Relaxed surfaces of TiNiRh2 (Cmcm)

Miller indices refer to the conventional cell with roughly a = 5.5 Å, b = 9.0 Å, c = 4.3 Å. A slab's termination, or an adsorbate's site, needn't be the most stable one. Unless it was free, the lattice is the bulk crystal's, which may come from another functional.

A (001) slab (6 Ni, 12 Rh and 6 Ti atoms, net moment 7.9 μB), relaxed in r2SCAN:
24
Lattice="5.2879 0 0 -2.4239 4.6996 0 0 0 25.3712" pbc="T T F"
Rh 1.42 0.751 7.361
Ni 4.037 0.762 7.376
Rh 2.848 3.093 7.361
Ti 0.163 3.123 7.503
Ti 2.65 1.608 9.428
Ni -1.221 3.967 9.445
Rh -0.035 1.598 9.487
Rh 1.427 3.998 9.487
Rh 1.411 0.719 11.609
Ni 4.049 0.755 11.626
Ti 0.191 3.106 11.646
Rh 2.871 3.116 11.609
Ti 2.673 1.594 13.725
Ni -1.185 3.945 13.745
Rh -0.007 1.583 13.763
Rh 1.453 3.98 13.763
Rh 1.437 0.702 15.884
Ni 4.085 0.733 15.926
Ti 0.214 3.092 15.944
Rh 2.899 3.101 15.884
Ti 2.701 1.577 17.868
Rh 0.016 1.606 18.011
Ni -1.173 3.937 17.996
Rh 1.444 3.949 18.011

A (110) slab (6 Ni, 12 Rh and 6 Ti atoms, net moment 6.7 μB), relaxed in r2SCAN:
24
Lattice="4.2685 0 0 0 5.2879 0 0 0 27.3718" pbc="T T F"
Rh 3.201 1.403 7.489
Ni 3.201 4.064 7.546
Rh 1.067 2.901 8.129
Ti 1.067 0.168 8.32
Ti 3.201 2.667 9.719
Rh 3.201 5.281 9.799
Rh 1.067 1.437 10.61
Ni 1.067 4.049 10.555
Ni 3.201 1.236 12.102
Rh 3.201 3.862 12.055
Rh 1.067 0.014 12.886
Ti 1.067 2.624 12.969
Ti 3.201 5.088 14.403
Rh 3.201 2.41 14.485
Ni 1.067 1.188 15.27
Rh 1.067 3.849 15.317
Rh 3.201 0.987 16.762
Ni 3.201 3.663 16.816
Rh 1.067 2.431 17.573
Ti 1.067 5.045 17.653
Ti 3.201 2.256 19.052
Rh 3.201 4.811 19.242
Ni 1.067 3.648 19.826
Rh 1.067 1.02 19.883

A (010) slab (6 Ni, 12 Rh and 6 Ti atoms, net moment 6.2 μB), relaxed in r2SCAN:
24
Lattice="4.2685 0 0 0 5.5035 0 0 0 26.6196" pbc="T T F"
Ti 1.067 0 7.466
Ni 1.067 2.752 7.482
Rh 3.201 1.402 7.962
Rh 3.201 4.102 7.962
Rh 1.067 1.39 9.643
Rh 1.067 4.114 9.643
Ti 3.201 0 10.171
Ni 3.201 2.752 10.244
Ni 1.067 0 11.875
Ti 1.067 2.752 11.909
Rh 3.201 1.34 12.468
Rh 3.201 4.164 12.468
Rh 1.067 1.34 14.152
Rh 1.067 4.164 14.152
Ni 3.201 0 14.745
Ti 3.201 2.752 14.71
Ti 1.067 0 16.448
Ni 1.067 2.752 16.375
Rh 3.201 1.39 16.976
Rh 3.201 4.114 16.976
Rh 1.067 1.402 18.657
Rh 1.067 4.102 18.657
Ni 3.201 2.752 19.138
Ti 3.201 0 19.154

A (221) slab (10 Ni, 20 Rh and 10 Ti atoms, net moment 10.5 μB), relaxed in r2SCAN:
40
Lattice="5.2879 0 0 2.4239 9.7451 0 0 0 23.2481" pbc="T T F"
Rh 4.895 0.897 7.381
Rh 3.358 5.734 7.427
Ti 2.331 0.986 7.544
Ni 6.095 5.805 7.454
Rh 1.053 3.217 7.626
Rh 4.882 8.047 7.648
Ni 3.695 3.176 7.693
Ti 2.194 8.112 7.766
Rh 4.859 4.669 9.404
Rh 3.478 9.512 9.44
Ni 6.103 9.531 9.412
Ti 2.259 4.71 9.452
Rh 2.452 2.086 9.747
Ti 5.072 2.052 9.666
Ni 3.624 6.934 9.667
Rh 6.253 6.964 9.685
Rh 1.004 3.554 11.513
Ni 3.662 3.571 11.485
Ti 2.235 8.441 11.469
Rh 4.835 8.426 11.468
Rh 3.844 0.979 11.735
Ni 1.186 0.962 11.763
Ti 5.037 5.837 11.779
Rh 2.437 5.852 11.78
Rh 2.396 2.447 13.502
Ti 5.064 2.48 13.582
Ni 3.648 7.344 13.581
Rh 6.307 7.314 13.563
Ni 6.456 4.746 13.837
Rh 3.793 4.766 13.808
Rh 2.413 9.609 13.844
Ti 5.013 9.567 13.796
Ti 5.077 6.165 15.482
Rh 3.795 1.316 15.622
Ni 1.153 1.357 15.555
Rh 2.39 6.23 15.601
Ti 2.517 3.547 15.705
Rh 3.914 8.543 15.821
Ni 6.464 8.473 15.795
Rh 5.241 3.636 15.867
